Relaxed surfaces of LiSr2TaN3F (Pbca)

Miller indices refer to the conventional cell with roughly a = 5.6 Å, b = 15.9 Å, c = 10.8 Å. A slab's termination, or an adsorbate's site, needn't be the most stable one. Unless it was free, the lattice is the bulk crystal's, which may come from another functional.

A (100) slab (16 F, 16 Li, 48 N, 32 Sr and 16 Ta atoms), relaxed in r2SCAN:
128
Lattice="10.7466 0 0 0 15.8691 0 0 0 26.1669" pbc="T T F"
F 2.785 9.276 7.761
F 8.158 14.527 7.761
Ta 9.158 2.137 8.26
Ta 3.785 5.798 8.26
N 9.549 3.942 8.472
N 4.175 3.992 8.472
N 7.302 9.742 8.553
N 1.928 14.062 8.553
Sr 4.909 1.23 8.749
Sr 10.282 6.704 8.749
Sr 1.478 11.301 8.66
Sr 6.851 12.502 8.66
Li 1.67 0.106 8.8
Li 7.043 7.828 8.8
N 10.645 1.225 8.904
Sr 1.455 3.371 8.867
Sr 6.828 4.563 8.867
N 5.272 6.709 8.904
Li 1.836 8.4 9.007
N 10.679 9.072 9.005
Sr 4.813 9.494 9.041
Sr 10.187 14.31 9.041
N 5.306 14.732 9.005
Li 7.209 15.404 9.007
N 7.426 1.828 9.138
N 2.053 6.106 9.138
N 4.087 11.882 9.314
N 9.461 11.922 9.314
Ta 9.038 10.058 9.376
Ta 3.665 13.745 9.376
F 2.722 1.333 9.857
F 8.095 6.601 9.857
F 2.648 9.21 10.539
F 8.022 14.593 10.539
Ta 7.106 2.111 11.123
Ta 1.732 5.824 11.123
N 1.332 3.967 11.268
N 6.705 3.968 11.268
N 8.793 9.684 11.343
N 3.42 14.119 11.343
Li 3.598 0.313 11.436
Li 8.971 7.622 11.436
N 5.47 1.211 11.52
Sr 0.517 1.289 11.515
Sr 5.89 6.645 11.515
N 0.097 6.723 11.52
Sr 4.017 3.408 11.578
Sr 9.39 4.527 11.578
N 5.402 9.128 11.724
N 0.029 14.676 11.724
Sr 0.537 9.325 11.813
Sr 3.933 11.359 11.804
Sr 9.307 12.444 11.804
Sr 5.911 14.479 11.813
Li 3.561 8.314 11.907
Li 8.934 15.489 11.907
N 8.808 1.729 12.068
N 3.434 6.205 12.068
N 1.251 11.882 12.123
N 6.624 11.922 12.123
Ta 7.025 10.06 12.166
Ta 1.652 13.744 12.166
F 2.682 1.308 12.783
F 8.055 6.626 12.783
F 2.692 9.243 13.384
F 8.065 14.561 13.384
Ta 9.095 2.125 14.001
N 4.123 3.948 14.044
N 9.496 3.987 14.044
Ta 3.722 5.809 14.001
N 7.312 9.664 14.099
N 1.939 14.14 14.099
Li 1.813 0.38 14.26
Li 7.186 7.555 14.26
N 10.718 1.193 14.443
Sr 4.836 1.39 14.354
Sr 1.44 3.425 14.363
Sr 6.813 4.51 14.363
Sr 10.209 6.544 14.354
N 5.344 6.741 14.443
N 10.65 9.146 14.647
Sr 1.356 11.342 14.589
Sr 6.73 12.461 14.589
N 5.276 14.658 14.647
Li 1.775 8.247 14.731
Sr 4.857 9.224 14.652
Sr 10.23 14.58 14.652
Li 7.149 15.556 14.731
N 7.327 1.75 14.824
N 1.954 6.185 14.824
N 4.042 11.901 14.898
N 9.415 11.902 14.898
Ta 9.014 10.045 15.044
Ta 3.641 13.758 15.044
F 2.725 1.276 15.628
F 8.098 6.659 15.628
F 2.651 9.268 16.31
F 8.025 14.536 16.31
Ta 7.082 2.124 16.791
Ta 1.709 5.811 16.791
N 1.286 3.948 16.853
N 6.659 3.987 16.853
N 8.694 9.763 17.029
N 3.32 14.041 17.029
Sr 0.56 1.559 17.125
Sr 5.933 6.375 17.125
Li 3.538 0.465 17.16
N 5.441 1.137 17.162
N 0.068 6.797 17.162
Li 8.911 7.469 17.16
N 5.475 9.16 17.263
Sr 3.918 11.306 17.3
Sr 9.292 12.498 17.3
N 0.101 14.644 17.263
Li 3.703 8.041 17.367
Sr 0.464 9.165 17.418
Sr 5.838 14.639 17.418
Li 9.077 15.763 17.367
Sr 3.896 3.367 17.507
Sr 9.269 4.568 17.507
N 8.818 1.807 17.614
N 3.445 6.127 17.614
N 1.198 11.927 17.695
N 6.571 11.877 17.695
Ta 6.962 10.071 17.907
Ta 1.588 13.733 17.907
F 2.589 1.342 18.406
F 7.962 6.593 18.406

A (021) slab (16 F, 16 Li, 48 N, 32 Sr and 16 Ta atoms), relaxed in r2SCAN:
128
Lattice="5.6257 0 0 0 26.7168 0 0 0 27.3889" pbc="T T F"
Sr 0.981 8.485 7.818
Sr 1.832 21.843 7.818
F 5.379 3.368 7.887
F 3.06 16.726 7.887
N 4.054 8.298 8.108
N 4.384 21.656 8.108
F 2.368 3.186 8.176
Sr 0.952 12.61 8.206
F 0.445 16.545 8.176
Sr 1.861 25.968 8.206
Li 0.936 2.182 8.284
Li 1.877 15.541 8.284
N 4.189 12.876 8.454
N 4.25 26.234 8.454
Li 3.93 3.676 8.833
Li 4.508 17.034 8.833
Sr 1.09 4.994 9.104
Sr 1.722 18.352 9.104
Sr 3.864 10.582 9.404
Sr 4.575 23.941 9.404
N 1.008 10.367 9.557
N 1.805 23.726 9.557
N 4.267 5.538 9.701
Ta 3.742 7.349 9.733
N 4.172 18.897 9.701
Ta 4.697 20.708 9.733
N 1.041 0.845 9.873
N 1.771 14.203 9.873
Ta 4.736 0.417 10.061
N 1.755 7.399 10.083
Ta 3.702 13.775 10.061
N 1.058 20.758 10.083
N 3.835 2.016 10.872
Ta 0.875 8.985 10.935
N 4.603 15.374 10.872
Ta 1.938 22.344 10.935
N 4.602 8.535 11.147
N 3.837 21.893 11.147
Ta 1.911 2.093 11.208
Ta 0.902 15.452 11.208
N 1.421 3.945 11.391
N 3.801 12.387 11.376
N 1.392 17.303 11.391
N 4.637 25.746 11.376
Li 1.658 5.932 11.784
Li 1.155 19.29 11.784
Sr 4.46 4.3 11.86
Sr 1.209 12.238 11.886
Sr 3.978 17.659 11.86
Sr 1.604 25.597 11.886
N 1.416 9.713 12.622
N 1.397 23.071 12.622
N 1.704 1.319 12.94
Li 4.462 7.377 12.868
N 1.109 14.678 12.94
Li 3.976 20.735 12.868
Sr 3.964 10.28 12.986
Sr 4.474 23.639 12.986
F 3.058 6.092 13.056
F 5.381 19.45 13.056
F 0.241 6.147 13.152
F 2.572 19.506 13.152
Sr 4.39 0.906 13.33
Sr 4.049 14.265 13.33
Sr 1.577 3.807 14.059
Sr 1.236 17.165 14.059
F 5.385 11.924 14.237
F 3.053 25.282 14.237
F 2.568 11.98 14.332
F 0.245 25.338 14.332
N 4.517 3.394 14.449
Sr 1.661 7.791 14.403
N 3.922 16.752 14.449
Sr 1.151 21.15 14.403
Li 1.163 10.694 14.521
Li 1.65 24.053 14.521
N 4.21 8.359 14.767
N 4.229 21.717 14.767
Sr 1.647 0.413 15.529
Sr 4.417 5.833 15.502
Sr 1.165 13.771 15.529
Sr 4.022 19.192 15.502
Li 3.967 12.14 15.605
Li 4.471 25.498 15.605
N 4.234 0.768 15.998
N 1.824 5.684 16.013
N 4.205 14.126 15.998
N 0.988 19.043 16.013
Ta 4.724 2.62 16.181
N 1.024 9.536 16.242
Ta 3.715 15.978 16.181
N 1.789 22.895 16.242
N 1.023 2.697 16.517
Ta 4.751 9.086 16.454
N 1.79 16.056 16.517
Ta 3.688 22.445 16.454
Ta 1.924 4.296 17.328
N 3.871 10.672 17.306
Ta 0.889 17.654 17.328
N 4.568 24.031 17.306
N 3.854 3.868 17.516
N 4.584 17.227 17.516
Ta 1.884 10.722 17.656
N 1.359 12.533 17.688
Ta 0.929 24.081 17.656
N 1.454 25.892 17.688
N 4.618 7.704 17.831
N 3.82 21.063 17.831
Sr 1.762 7.489 17.985
Sr 1.051 20.847 17.985
Sr 4.535 13.078 18.285
Sr 3.903 26.436 18.285
Li 1.117 1.037 18.556
Li 1.695 14.396 18.556
N 1.437 5.196 18.935
N 1.376 18.554 18.935
Li 3.749 2.531 19.105
Li 4.69 15.889 19.105
F 5.181 1.527 19.213
Sr 4.674 5.461 19.183
F 3.258 14.885 19.213
Sr 3.764 18.82 19.183
N 1.572 9.774 19.281
N 1.241 23.132 19.281
F 2.566 1.345 19.502
F 0.247 14.703 19.502
Sr 4.645 9.587 19.571
Sr 3.794 22.945 19.571

A (110) slab (16 F, 16 Li, 48 N, 32 Sr and 16 Ta atoms), relaxed in r2SCAN:
128
Lattice="10.7466 0 0 0 16.8368 0 0 0 25.7746" pbc="T T F"
Ta 7.106 2.73 7.819
Li 1.466 8.998 7.936
N 7.307 11.101 7.988
Sr 0.555 1.788 8.101
N 5.79 1.522 8.237
N 10.626 9.879 8.21
F 8.244 6.95 8.308
Li 6.254 16.378 8.302
Sr 5.069 10.35 8.367
N 8.868 2.308 8.537
Li 9.703 8 8.562
N 1.29 4.121 8.7
N 6.579 4.251 8.736
F 7.974 15.588 8.748
Sr 4.049 3.476 8.802
Ta 9.03 10.823 8.804
Ta 1.752 5.921 8.97
Sr 1.384 12.106 9.035
F 2.738 9.37 9.145
F 2.656 1.395 9.208
Sr 9.291 4.9 9.15
Sr 6.893 13.288 9.165
N 4.09 12.41 9.332
N 9.581 12.556 9.389
N 1.944 14.744 9.369
Sr 6.194 6.712 9.6
N 0.306 6.75 9.797
N 5.308 15.291 9.788
N 3.501 6.046 9.877
Sr 10.209 14.965 9.917
Ta 3.7 14.191 9.972
Li 1.873 16.651 10.092
N 10.689 0.719 10.404
Li 3.643 8.189 10.39
Li 7.199 15.951 10.438
Ta 9.055 1.731 10.457
N 5.499 9.037 10.514
N 8.817 9.885 10.542
Sr 4.835 0.764 10.563
Sr 0.477 9.138 10.86
F 8.005 6.016 11.064
N 7.354 1.042 11.261
Sr 1.424 2.78 11.276
N 4.111 3.363 11.312
N 9.488 3.35 11.339
Ta 7.07 9.774 11.397
F 7.994 14.548 11.364
Sr 4.013 11.121 11.592
Sr 6.77 3.788 11.691
Ta 3.721 5.187 11.695
F 2.703 0.378 11.797
N 1.324 11.573 11.804
Sr 9.321 12.171 11.915
F 2.778 8.633 12.034
N 6.621 11.538 11.97
N 3.482 13.93 11.954
Sr 10.232 5.845 12.261
N 5.32 5.889 12.468
N 0.071 14.325 12.494
Li 7.211 6.686 12.635
Ta 1.696 13.296 12.573
N 1.988 5.287 12.692
Sr 5.908 14.066 12.69
Li 3.584 15.824 12.811
Li 8.957 15.03 12.964
Li 1.837 7.331 13.139
N 7.362 8.73 13.082
Sr 0.535 16.788 13.085
Ta 7.07 0.722 13.202
N 10.693 8.129 13.307
N 5.444 16.529 13.281
Sr 4.858 8.172 13.514
F 8.152 5.384 13.74
N 8.855 0.087 13.821
N 1.248 2.479 13.804
Sr 3.948 1.846 13.859
N 6.698 2.444 13.971
F 8.076 13.639 13.978
Ta 9.095 8.83 14.08
Sr 1.397 10.229 14.083
Sr 9.387 2.897 14.183
Ta 1.697 4.243 14.377
N 4.115 10.667 14.436
F 2.621 16.306 14.41
N 9.484 10.654 14.463
Sr 6.798 11.237 14.498
N 1.981 12.975 14.514
F 2.632 8.001 14.711
Sr 5.85 4.88 14.915
N 3.444 4.132 15.233
Sr 10.208 13.254 15.211
N 0.125 4.98 15.261
Ta 3.681 12.286 15.317
Li 1.825 14.903 15.337
Li 9.016 5.828 15.385
N 5.316 13.298 15.37
Li 7.246 14.203 15.683
Ta 9.073 16.663 15.803
N 8.874 7.971 15.898
Sr 4.836 15.889 15.857
N 5.679 7.267 15.978
N 10.681 15.563 15.987
Sr 0.821 7.306 16.175
N 4.208 1.461 16.385
N 9.464 1.607 16.442
N 7.317 16.11 16.406
Sr 1.52 0.73 16.61
F 8.112 4.647 16.63
Sr 3.918 9.117 16.624
F 8.03 12.623 16.566
Sr 6.757 1.911 16.74
Ta 7.126 8.096 16.805
Ta 3.656 3.194 16.97
N 1.206 9.766 17.039
Sr 9.422 10.541 16.972
F 2.601 15.266 17.027
N 6.663 9.896 17.075
Li 4.33 6.017 17.213
N 3.494 11.71 17.238
Sr 10.442 3.667 17.407
F 2.871 7.067 17.466
N 0.417 12.495 17.538
Li 0.881 14.476 17.472
N 5.253 4.138 17.565
Sr 5.928 12.23 17.674
N 1.934 2.916 17.787
Li 6.84 5.019 17.839
Ta 1.733 11.287 17.956

A (132) slab (32 F, 32 Li, 96 N, 64 Sr and 32 Ta atoms), relaxed in r2SCAN with the first 112 atoms held:
256
Lattice="15.5591 0 0 -3.3545 19.6905 0 0 0 29.2237" pbc="T T F"
N 2.493 7.979 12.044
N 10.273 7.953 12.026
Sr 4.341 17.15 11.995
F 10.129 4.628 12.088
N -1.296 7.891 12.11
N 6.483 7.916 12.129
F 6.418 11.213 12.104
Sr 0.541 17.094 12.071
Ta 5.889 0.251 12.247
F -0.035 1.17 12.374
N 3.452 4.959 12.402
Li 8.101 12.153 12.449
F 0.322 14.276 12.358
N 12.234 10.305 12.577
Sr 8.321 17.991 12.73
Sr 12.12 18.047 12.654
Ta 9.686 14.95 12.817
Sr 2.493 0.76 12.853
Ta -1.464 9.62 12.896
N 11.148 13.715 12.93
Sr 2.85 13.94 12.892
N 7.751 0.152 12.995
N 12.905 3.809 13.013
Li 4.815 11.778 12.958
N 10.791 0.792 13.079
N 0.386 4.449 13.097
Li -0.033 12.513 13.134
Sr 5.643 3.84 13.239
Sr 1.932 10.351 13.2
N 9.193 10.576 13.162
Ta 6.246 14.671 13.196
Ta 10.655 9.341 13.275
Sr 8.221 6.244 13.438
Sr 12.02 6.3 13.362
N 8.108 13.987 13.515
Li 12.24 12.139 13.643
F 8.171 3.431 13.718
F 4.46 10.016 13.734
N 1.33 19.332 13.69
Ta 2.247 4.349 13.845
Sr 4.241 7.197 14.022
F -1.636 13.078 13.988
N 2.289 16.313 14.048
N -1.701 16.375 13.963
N 6.078 16.4 13.982
F 10.212 19.663 14.004
Sr 0.441 7.141 14.098
Sr 6.93 9.664 14.135
N 10.068 16.338 14.067
Sr 10.642 3.153 14.174
Ta 14.367 4.07 14.225
N 5.041 13.476 14.21
Li 15.169 0.956 14.288
Li 7.744 1.718 14.427
N 3.001 2.715 14.503
N 1.424 12.51 14.571
N -0.71 9.481 14.652
N -2.288 19.276 14.721
Li 11.883 0.582 14.797
Li 4.458 1.344 14.936
N 11.231 8.515 15.013
Ta 1.906 17.92 14.999
Sr 5.631 18.838 15.05
Sr 9.343 12.327 15.088
Sr 0.273 14.85 15.126
F 6.061 2.328 15.22
N 10.195 5.59 15.242
N 6.204 5.653 15.157
N 13.984 5.678 15.176
F 2.35 8.913 15.235
Sr 12.032 14.794 15.202
N 2.415 5.616 15.261
Ta -1.534 17.642 15.378
N 14.943 2.659 15.533
F 11.813 11.975 15.49
F 8.101 18.56 15.505
Li 4.033 9.852 15.58
N 8.165 8.004 15.708
Sr 8.052 15.747 15.785
Ta 5.618 12.65 15.948
Sr 4.252 15.691 15.861
Ta 10.027 7.32 16.027
Sr -1.218 11.64 16.024
Sr 10.63 18.151 15.985
N 8.837 1.509 16.145
Li 0.747 9.478 16.09
N 7.079 11.415 16.061
N 0.328 17.542 16.127
N 11.877 2.148 16.228
N 3.368 18.182 16.211
Sr 13.423 8.051 16.332
N 5.125 8.275 16.294
Li 11.458 10.212 16.266
Ta 2.178 12.371 16.328
Sr 1.575 1.54 16.37
Ta 6.587 7.041 16.407
Sr 7.952 3.999 16.494
Sr 4.153 3.944 16.57
N 4.039 11.686 16.647
Li 8.172 9.838 16.775
N -2.738 17.032 16.822
F 4.103 1.13 16.85
F 0.392 7.715 16.866
Ta 13.738 2.049 16.977
F 9.855 10.778 17.12
N 2.01 14.1 17.114
N 9.79 14.074 17.095
F 6.144 17.362 17.136
Sr 11.932 4.841 17.229
Sr 0.173 4.897 17.153
N -1.779 14.012 17.179
N 6 14.038 17.198
F 6.034 4.878 7.944
N 9.657 0.964 8.011
N 13.874 1.364 7.998
Li 7.656 5.667 8.036
Sr 8.578 19.551 8.337
N 9.07 17.166 8.548
N 8.988 4.075 8.611
Li 4.513 5.453 8.606
Ta 13.416 2.958 8.727
Sr 1.704 14.964 8.838
Sr 1.458 3.88 8.894
N 3.632 13.348 9.022
Ta 9.861 2.462 9.124
F 3.847 3.544 9.127
F 4.603 16.7 9.09
Sr 4.661 19.18 9.072
F 10.52 13.515 9.164
Li 12.107 14.317 9.236
N 2.731 10.146 9.269
N -1.431 9.951 9.377
N 7.707 7.295 9.494
N 0.649 12.668 9.499
Li -0.8 14.043 9.53
Ta -1.709 17.216 9.544
Sr 6.676 3.29 9.639
Sr 3.892 0.406 9.733
Sr 15.449 0.517 9.738
Sr 6.994 16.41 9.734
N 11.823 2.617 9.758
Ta 2.52 11.958 9.78
N -0.395 15.958 9.835
Sr 0.753 8.701 9.943
N 12.17 16.345 9.879
N 14.801 3.147 9.993
N 1.333 5.958 9.953
N 4.457 6.734 10.047
Li 9.093 14.056 9.977
Li 4.216 15.034 9.985
Ta 10.232 17.026 9.983
Sr 9.645 5.954 10.103
Ta -0.884 11.568 10.199
Sr 5.672 12.638 10.232
N 13.312 12.943 10.254
Sr 12.504 8.467 10.389
F 12.271 5.878 10.5
F 8.34 12.402 10.524
N 8.716 1.925 10.654
F 2.025 2.168 10.671
Ta 6.373 6.645 10.696
N -1.392 18.639 10.798
N 2.361 18.755 10.789
N 10.258 18.769 10.832
Sr 4.349 9.3 10.941
F 2.667 15.61 10.949
N 6.294 18.556 10.95
Sr 8.243 9.275 10.957
Sr 11.128 12.04 10.977
Li 3.699 3.277 11.057
Sr -0.835 5.538 11.133
Ta 2.863 6.359 11.085
N 9.14 15.805 11.112
Li 11.84 4.105 11.244
N 7.101 4.974 11.406
N 5.624 14.822 11.381
N 5.038 1.838 11.54
N 3.415 11.816 11.538
Li 0.336 2.897 11.707
Li 8.52 3.611 11.837
Ta 9.318 0.508 11.883
Sr 12.947 1.451 11.875
N -0.244 10.865 11.973
Sr -2.093 14.658 12.004
Sr 2.806 7.333 17.219
Sr 6.681 0.849 17.348
Ta 10.309 1.793 17.34
N 0.958 11.125 17.25
Li 7.753 18.38 17.386
Li 0.378 19.094 17.517
N 14.589 0.462 17.684
N 12.858 10.175 17.686
N 10.649 7.169 17.843
N 9.172 17.017 17.817
Li 4.433 17.886 17.98
N 7.133 6.185 18.112
Ta -2.15 15.632 18.139
Sr 1.549 16.453 18.091
Sr 5.145 9.951 18.246
Li -2.985 18.714 18.167
N 9.979 3.435 18.274
F 13.606 6.381 18.275
Sr 8.03 12.716 18.267
Sr 11.924 12.691 18.282
N 6.015 3.222 18.392
N 13.912 3.236 18.434
N 2.106 3.352 18.425
Ta 9.9 15.346 18.527
F 2.044 0.133 18.553
N 10.912 0.375 18.57
F 7.933 9.589 18.7
F 4.002 16.113 18.724
Sr 3.769 13.524 18.835
N 2.961 9.048 18.97
Sr 10.6 9.353 18.992
Ta 1.598 10.423 19.025
Sr 6.628 16.036 19.121
Ta 6.041 4.965 19.241
Li 12.057 6.957 19.239
Li 7.18 7.935 19.246
N 11.816 15.256 19.177
N 1.472 18.844 19.231
N 4.103 5.646 19.345
Sr -0.039 13.29 19.281
N -0.619 16.033 19.27
N 1.109 6.033 19.389
Ta 13.753 10.033 19.444
Sr 4.178 1.784 19.486
Sr 0.176 1.894 19.491
Sr 9.279 5.581 19.49
N 4.45 19.374 19.466
Sr 9.597 18.701 19.584
Ta 2.423 4.775 19.68
Li 1.514 7.948 19.694
N 0.065 9.323 19.725
N 8.566 14.695 19.729
N 2.145 12.04 19.846
Li 4.166 7.674 19.987
N -2.017 11.845 19.955
F 11.67 5.291 20.134
F 5.753 8.476 20.06
F -3.133 18.447 20.097
Ta 6.412 19.529 20.1
Sr 11.611 2.811 20.152
N 12.641 8.642 20.202
Sr -0.744 18.111 20.329
Sr -0.99 7.027 20.385
Ta 2.857 19.033 20.497
Li 11.759 16.538 20.618
N 7.285 17.916 20.613
N 7.203 4.825 20.675
Sr 7.695 2.44 20.886
N 5.753 0.936 21.226
N 9.971 1.336 21.212
Li 8.617 16.324 21.187
F 10.239 17.113 21.28

A (112) slab (24 F, 24 Li, 72 N, 48 Sr and 24 Ta atoms), relaxed in r2SCAN:
192
Lattice="15.5591 0 0 4.0682 16.3379 0 0 0 27.1726" pbc="T T F"
Li 15.14 0.348 7.715
F 17.584 15.937 7.808
Sr 5.374 10.39 8.005
Li 12.018 0.365 8.32
F 7.641 9.702 8.262
N 15.172 2.418 8.436
Ta 17.138 10.899 8.497
Sr 8.101 4.026 8.771
N 10.839 7.261 8.786
N 5.015 15.44 8.772
Sr 10.028 9.619 8.874
N 3.035 9.851 8.93
Ta 13.724 10.611 8.932
Sr 4.139 3.808 8.985
Sr 15.708 4.764 9.047
N 11.946 2.161 9.064
Sr 11.982 4.966 9.123
Sr 13.119 15.086 9.115
F 14.03 6.781 9.206
N 13.543 12.405 9.188
N 8.813 1.304 9.295
Li 15.539 7.913 9.337
N 15.553 10.035 9.326
N 5.649 12.337 9.27
Ta 9.33 14.123 9.312
N 7.299 6.297 9.369
N 9.652 12.321 9.404
Li 7.294 8.326 9.548
N 17.417 12.384 9.5
Sr 1.479 1.354 9.583
Li 12.462 7.829 9.619
F 15.471 15.338 9.581
F 4.085 1.459 9.837
Ta 13.837 2.253 9.79
Ta 5.84 14.135 9.854
Sr 18.13 14.889 9.946
Li 3.926 8.267 9.981
N 4.15 6.216 10.057
Ta 10.347 2.085 10.172
F 5.706 9.262 10.16
N 12.579 9.827 10.223
N 10.783 14.86 10.254
N 2.192 3.97 10.433
N 7.796 14.452 10.426
Sr 6.598 1.196 10.513
N 6.133 3.786 10.45
N 9.932 3.947 10.458
Ta 6.033 5.752 10.647
N 16.62 6.838 10.624
N 13.968 3.964 10.7
Sr 9.412 6.641 10.682
Sr 7.635 11.427 10.695
Sr 3.842 11.464 10.899
N 14.575 0.955 11.044
Sr 11.623 12.451 11.031
Sr 15.445 12.629 11.037
Ta 2.566 5.748 11.094
N 8.77 9.116 11.068
Li 3.711 0.061 11.229
F 11.975 6.302 11.357
Li 15.206 15.639 11.442
N 4.736 14.171 11.497
F 13.559 14.592 11.526
Sr 16.746 9.186 11.643
Sr 14.396 6.279 11.846
F 2.042 0.87 11.904
N 10.924 1.319 11.951
F 3.618 8.95 11.992
Li 4.45 16.141 11.976
Li 11.892 15.398 12.051
Ta 13.04 9.73 12.22
Sr 3.907 2.942 12.415
N 6.733 6.246 12.39
N 16.59 14.477 12.427
Sr 15.641 2.855 12.521
Sr 11.728 3.934 12.598
Sr 7.92 3.939 12.681
Sr 6.159 8.781 12.654
Ta 9.557 9.616 12.735
N 7.838 1.03 12.767
N 14.493 8.671 12.831
N 9.395 11.514 12.83
Sr 8.92 14.178 12.837
N 4.787 0.442 12.912
N 13.387 11.488 12.856
N 17.187 11.517 12.854
N 3.113 5.587 13.021
Li 11.455 6.965 13.021
N 5.614 11.488 12.962
Sr 13.101 0.526 13.136
F 9.794 5.997 13.131
N 11.45 9.088 13.177
Ta 5.237 13.345 13.229
F 11.412 14.08 13.289
Ta 9.704 1.256 13.502
Li 3.322 7.651 13.483
Li 8.169 6.839 13.69
Ta 17.346 13.234 13.671
F 15.638 0.41 13.883
Ta 6.254 1.145 13.943
N 15.6 5.402 13.996
F 17.256 8.492 14.041
Sr 13.949 13.963 14.037
N 5.877 3.002 14.21
Li 15.595 7.524 14.152
N 8.378 8.903 14.152
Sr 2.571 0.311 14.335
N 2.096 2.976 14.343
N 9.863 2.972 14.319
N 13.663 3.002 14.317
N 12.557 5.818 14.342
N 6.704 14.048 14.261
Ta 1.934 4.874 14.437
N 3.653 13.46 14.406
Sr 5.332 5.708 14.519
Sr 3.571 10.551 14.492
Sr 15.322 10.556 14.575
N 10.46 0.012 14.746
Sr 11.409 11.635 14.652
N 4.758 8.244 14.782
Sr 7.584 11.548 14.758
Ta 14.01 4.759 14.953
Li 19.226 15.43 15.122
F 7.873 5.54 15.181
N 16.126 13.171 15.222
Li 11.109 14.686 15.197
Sr 12.654 8.211 15.327
F 9.449 13.62 15.268
Sr 10.304 5.304 15.53
F 17.559 16.236 15.646
N 6.755 0.319 15.675
Li 15.912 15.189 15.731
F 15.075 8.188 15.816
Li 7.78 14.428 15.944
Sr 11.605 1.861 16.136
Sr 15.427 2.038 16.142
N 2.721 5.374 16.105
Ta 8.924 8.742 16.079
N 12.475 13.535 16.129
Sr 7.649 3.026 16.274
Sr 3.856 3.062 16.478
N 10.43 7.651 16.549
Sr 2.079 7.849 16.49
Ta 5.457 8.738 16.526
N 13.082 10.526 16.472
N 3.695 0.037 16.747
N 9.299 10.519 16.74
N 17.118 10.543 16.715
N 5.358 10.704 16.722
Sr 4.893 13.294 16.66
N 14.471 4.663 16.95
N 4.776 15.967 16.919
F 5.785 5.228 17.012
Ta 16.703 12.404 17
N 7.34 8.274 17.115
Li 7.565 6.222 17.191
Sr 12.988 15.938 17.227
Ta 5.651 0.355 17.319
F 7.406 13.031 17.335
Ta 13.213 12.236 17.383
Li 4.196 6.164 17.625
Li 14.588 6.661 17.554
Sr 10.012 13.135 17.589
F 15.647 15.49 17.591
N 9.633 2.106 17.672
N 1.839 2.169 17.769
N 11.497 4.455 17.847
Li 11.511 6.577 17.836
N 4.192 8.193 17.804
Ta 2.161 0.366 17.861
N 5.842 2.153 17.903
N 18.237 13.186 17.877
N 13.507 2.085 17.984
F 13.02 7.709 17.967
Sr 15.068 9.524 18.049
Sr 11.342 9.725 18.125
N 15.104 12.329 18.108
Sr 17.999 15.741 18.057
Ta 13.326 3.878 18.24
N 8.456 4.638 18.243
Sr 7.352 10.682 18.188
Sr 1.463 4.87 18.298
N 16.211 7.228 18.386
Sr 3.39 10.464 18.401
N 10.544 15.388 18.4
Ta 9.912 3.59 18.676
N 11.878 12.071 18.737
F 3.85 4.788 18.911
Li 15.032 14.125 18.853
Sr 6.117 4.1 19.167
F 13.534 14.891 19.364
Li 11.91 14.141 19.458
